Relaxed structures: Ti3Te

In Ti3Te, one Te atom in 8 was replaced by Cl or Se. All runs used one cell of 32 atoms, in which the atoms and the lattice relaxed.

Ti3Te (P1), relaxed in r2SCAN:
32
Lattice="-5.2389 5.2393 -2.6782 -5.239 -5.2386 -2.6768 0.0006 -0.0015 10.7088" pbc="T T T"
Te -8.23 0.255 -3.928
Ti -7.494 -2.011 -2.522
Ti -6.107 1.042 -2.378
Ti -5.38 -3.688 -1.423
Ti -5.097 3.689 -1.421
Ti -8.928 0.141 -1.256
Ti -6.281 -0.868 -0.3
Ti -4.196 0.868 -0.3
Ti -3.227 -2.255 -0.156
Ti -7.25 2.255 -0.156
Te -5.494 -2.991 1.25
Te -4.985 2.991 1.251
Te -2.247 -0.255 1.426
Te -8.23 0.254 1.426
Ti -7.494 -2.012 2.833
Ti -2.984 2.011 2.832
Ti -4.37 -1.043 2.976
Ti -6.107 1.041 2.976
Ti -5.379 -3.689 3.932
Ti -5.097 3.688 3.934
Ti -1.55 -0.141 4.099
Ti -8.927 0.141 4.098
Ti -6.281 -0.869 5.054
Ti -4.196 0.868 5.055
Ti -3.227 -2.256 5.199
Ti -7.25 2.254 5.198
Te -5.493 -2.992 6.604
Te -4.985 2.99 6.606
Te -2.247 -0.256 6.781
Ti -2.984 2.011 8.187
Ti -4.37 -1.044 8.331
Ti -1.55 -0.142 9.453

Ti3Te (started in P1), relaxed in PBEsol (doubtful: it relaxed to a cell whose proportions differ from the given one's by over 8%):
{"group": "I-4", "cell": {"a": 10.375, "c": 5.299}, "sites": [["Te", "8g", 0.0205, 0.7849, 0.2657], ["Ti", "8g", 0.011, 0.8523, 0.765], ["Ti", "8g", 0.0831, 0.4016, 0.9453], ["Ti", "8g", 0.1958, 0.2853, 0.5311]]}

Ti3Te (P1), relaxed in HSE06:
32
Lattice="-5.2109 5.2103 -2.6617 -5.2109 -5.2095 -2.6599 0.0017 -0.0018 10.6399" pbc="T T T"
Te -8.187 0.25 -3.897
Ti -7.452 -2.005 -2.514
Ti -6.078 1.039 -2.354
Ti -5.339 -3.672 -1.423
Ti -5.082 3.672 -1.421
Ti -8.883 0.13 -1.24
Ti -6.25 -0.868 -0.308
Ti -4.172 0.867 -0.307
Ti -3.205 -2.241 -0.146
Ti -7.215 2.241 -0.148
Te -5.461 -2.976 1.234
Te -4.961 2.976 1.236
Te -2.234 -0.25 1.424
Te -8.186 0.249 1.423
Ti -7.451 -2.006 2.806
Ti -2.969 2.005 2.806
Ti -4.342 -1.041 2.966
Ti -6.078 1.038 2.965
Ti -5.338 -3.673 3.897
Ti -5.081 3.671 3.899
Ti -1.538 -0.128 4.081
Ti -8.882 0.129 4.08
Ti -6.249 -0.868 5.012
Ti -4.171 0.866 5.013
Ti -3.204 -2.242 5.174
Ti -7.214 2.24 5.172
Te -5.46 -2.977 6.554
Te -4.96 2.975 6.556
Te -2.233 -0.251 6.744
Ti -2.968 2.004 8.126
Ti -4.342 -1.042 8.285
Ti -1.537 -0.129 9.401

Cl substituting for Te in Ti3Te (P1), 1 in 8, relaxed in r2SCAN:
32
Lattice="-5.1651 5.3113 -2.6562 -5.1492 -5.2952 -2.6562 0.0387 0 10.5502" pbc="T T T"
Cl -8.113 0.511 -3.866
Ti -7.38 -2.011 -2.58
Ti -6.1 0.967 -2.452
Ti -5.18 -3.774 -1.418
Ti -8.785 0.145 -1.435
Ti -4.731 3.914 -1.349
Ti -6.219 -0.876 -0.33
Ti -4.131 0.885 -0.291
Ti -3.124 -2.258 -0.211
Ti -7.179 2.281 -0.24
Te -5.353 -2.975 1.204
Te -4.987 3.004 1.24
Te -2.138 -0.285 1.383
Te -8.135 0.274 1.367
Ti -2.94 2.004 2.745
Ti -7.389 -2.035 2.753
Ti -4.276 -1.022 2.939
Ti -6.024 0.985 2.961
Ti -5.319 -3.722 3.838
Ti -4.969 3.684 3.902
Ti -1.454 -0.081 4.006
Ti -8.757 0.073 4.14
Ti -4.121 0.895 5.027
Ti -3.073 -2.304 5.063
Ti -6.267 -0.859 5.096
Ti -7.163 2.245 5.124
Te -5.295 -3.031 6.489
Te -4.969 3.021 6.569
Te -2.168 -0.303 6.657
Ti -2.902 2.006 8.032
Ti -4.301 -1.011 8.164
Ti -1.465 -0.09 9.277

Cl substituting for Te in Ti3Te (P1), 1 in 8, relaxed in PBEsol:
32
Lattice="-5.1113 5.257 -2.6236 -5.0946 -5.2465 -2.6364 0.0415 0.0128 10.4401" pbc="T T T"
Cl -8.024 0.451 -3.829
Ti -7.299 -2.001 -2.559
Ti -6.049 0.938 -2.445
Ti -5.098 -3.745 -1.405
Ti -8.691 0.132 -1.424
Ti -4.69 3.882 -1.337
Ti -6.142 -0.871 -0.323
Ti -4.087 0.879 -0.283
Ti -7.136 2.261 -0.25
Ti -3.059 -2.234 -0.221
Te -5.266 -2.94 1.193
Te -4.96 2.976 1.226
Te -8.038 0.25 1.346
Te -2.116 -0.254 1.365
Ti -7.306 -2.036 2.726
Ti -2.911 2.015 2.723
Ti -4.229 -0.997 2.908
Ti -5.955 0.973 2.925
Ti -5.242 -3.685 3.8
Ti -4.93 3.658 3.863
Ti -1.439 -0.062 3.964
Ti -8.663 0.068 4.087
Ti -3.002 -2.278 4.998
Ti -4.086 0.899 4.984
Ti -6.221 -0.833 5.069
Ti -7.118 2.218 5.067
Te -5.21 -2.983 6.419
Te -4.945 3 6.506
Te -2.15 -0.269 6.582
Ti -2.874 2.009 7.951
Ti -4.251 -0.984 8.076
Ti -1.446 -0.06 9.178

Cl substituting for Te in Ti3Te (P1), 1 in 8, relaxed in HSE06:
32
Lattice="-5.1439 5.2867 -2.644 -5.1286 -5.2636 -2.6288 0.0365 -0.015 10.4756" pbc="T T T"
Cl -8.074 0.522 -3.842
Ti -7.349 -2.001 -2.558
Ti -6.083 0.964 -2.427
Ti -5.137 -3.749 -1.414
Ti -8.753 0.149 -1.435
Ti -4.695 3.909 -1.332
Ti -6.195 -0.875 -0.33
Ti -4.116 0.879 -0.289
Ti -3.118 -2.242 -0.194
Ti -7.149 2.27 -0.228
Te -5.34 -2.963 1.194
Te -4.968 2.99 1.232
Te -2.115 -0.281 1.377
Te -8.113 0.266 1.356
Ti -7.367 -2.031 2.733
Ti -2.926 1.992 2.719
Ti -4.249 -1.025 2.917
Ti -6.007 0.971 2.94
Ti -5.306 -3.725 3.804
Ti -4.963 3.659 3.881
Ti -1.446 -0.08 3.99
Ti -8.733 0.071 4.121
Ti -3.069 -2.305 5.035
Ti -6.241 -0.863 5.049
Ti -4.104 0.888 4.983
Ti -7.122 2.227 5.093
Te -5.289 -3.025 6.435
Te -4.947 2.999 6.529
Te -2.168 -0.322 6.617
Ti -2.89 1.98 7.968
Ti -4.288 -1.022 8.112
Ti -1.456 -0.099 9.207

Se substituting for Te in Ti3Te (P1), 1 in 8, relaxed in r2SCAN:
32
Lattice="-5.1892 5.2748 -2.6563 -5.1792 -5.2711 -2.6691 0.0235 0.0132 10.6051" pbc="T T T"
Se -8.148 0.385 -3.877
Ti -7.419 -1.91 -2.605
Ti -6.095 0.984 -2.414
Ti -5.264 -3.742 -1.426
Ti -8.832 0.158 -1.359
Ti -4.853 3.823 -1.391
Ti -6.24 -0.864 -0.314
Ti -4.136 0.875 -0.291
Ti -3.155 -2.29 -0.19
Ti -7.182 2.264 -0.19
Te -5.411 -2.977 1.215
Te -4.956 3.005 1.233
Te -2.179 -0.295 1.403
Te -8.174 0.277 1.4
Ti -7.426 -2.017 2.778
Ti -2.945 2.004 2.769
Ti -4.317 -1.029 2.957
Ti -6.048 1.017 2.96
Ti -5.353 -3.696 3.871
Ti -5.007 3.683 3.903
Ti -1.493 -0.106 4.047
Ti -8.823 0.108 4.15
Ti -4.134 0.887 5.029
Ti -3.144 -2.277 5.112
Ti -6.299 -0.83 5.093
Ti -7.191 2.238 5.158
Te -5.384 -2.994 6.526
Te -4.969 3.006 6.572
Te -2.196 -0.294 6.706
Ti -2.93 1.996 8.079
Ti -4.323 -1.022 8.233
Ti -1.494 -0.102 9.341

Se substituting for Te in Ti3Te (P1), 1 in 8, relaxed in PBEsol (doubtful: it relaxed to a cell whose proportions differ from the given one's by over 8%):
32
Lattice="-5.1362 5.2244 -2.6283 -5.1273 -5.2224 -2.6422 0.0216 0.0144 10.499" pbc="T T T"
Se -8.069 0.354 -3.841
Ti -7.345 -1.917 -2.574
Ti -6.037 0.963 -2.399
Ti -5.203 -3.71 -1.409
Ti -4.833 3.786 -1.372
Ti -8.746 0.132 -1.342
Ti -6.168 -0.859 -0.306
Ti -4.098 0.872 -0.284
Ti -3.09 -2.269 -0.201
Ti -7.148 2.241 -0.203
Te -5.323 -2.944 1.209
Te -4.944 2.97 1.227
Te -2.168 -0.267 1.387
Te -8.08 0.245 1.384
Ti -2.917 2.018 2.748
Ti -7.348 -2.028 2.759
Ti -4.275 -1.01 2.928
Ti -5.984 0.996 2.929
Ti -5.275 -3.667 3.835
Ti -4.973 3.652 3.869
Ti -1.48 -0.084 4.004
Ti -8.731 0.091 4.102
Ti -4.1 0.883 4.988
Ti -3.074 -2.254 5.05
Ti -6.234 -0.82 5.057
Ti -7.146 2.212 5.096
Te -5.298 -2.959 6.463
Te -4.947 2.975 6.512
Te -2.178 -0.262 6.637
Ti -2.903 2.003 8.005
Ti -4.278 -1.002 8.146
Ti -1.477 -0.081 9.249

Se substituting for Te in Ti3Te (P1), 1 in 8, relaxed in HSE06:
32
Lattice="-5.1659 5.2476 -2.644 -5.1571 -5.2411 -2.649 0.026 0.0053 10.5356" pbc="T T T"
Se -8.107 0.388 -3.848
Ti -7.386 -1.897 -2.591
Ti -6.073 0.979 -2.389
Ti -5.22 -3.718 -1.427
Ti -8.797 0.154 -1.353
Ti -4.826 3.81 -1.384
Ti -6.211 -0.865 -0.321
Ti -4.117 0.869 -0.294
Ti -3.142 -2.274 -0.175
Ti -7.147 2.251 -0.179
Te -5.392 -2.965 1.201
Te -4.932 2.989 1.221
Te -2.157 -0.289 1.395
Te -8.145 0.27 1.392
Ti -2.931 1.993 2.741
Ti -7.394 -2.011 2.754
Ti -4.286 -1.032 2.938
Ti -6.025 1.009 2.942
Ti -5.328 -3.685 3.834
Ti -4.998 3.66 3.872
Ti -1.482 -0.101 4.03
Ti -8.792 0.102 4.135
Ti -6.269 -0.831 5.043
Ti -4.112 0.881 4.983
Ti -3.132 -2.271 5.087
Ti -7.153 2.221 5.129
Te -5.368 -2.982 6.473
Te -4.944 2.987 6.527
Te -2.188 -0.3 6.665
Ti -2.917 1.975 8.021
Ti -4.3 -1.028 8.185
Ti -1.48 -0.101 9.275
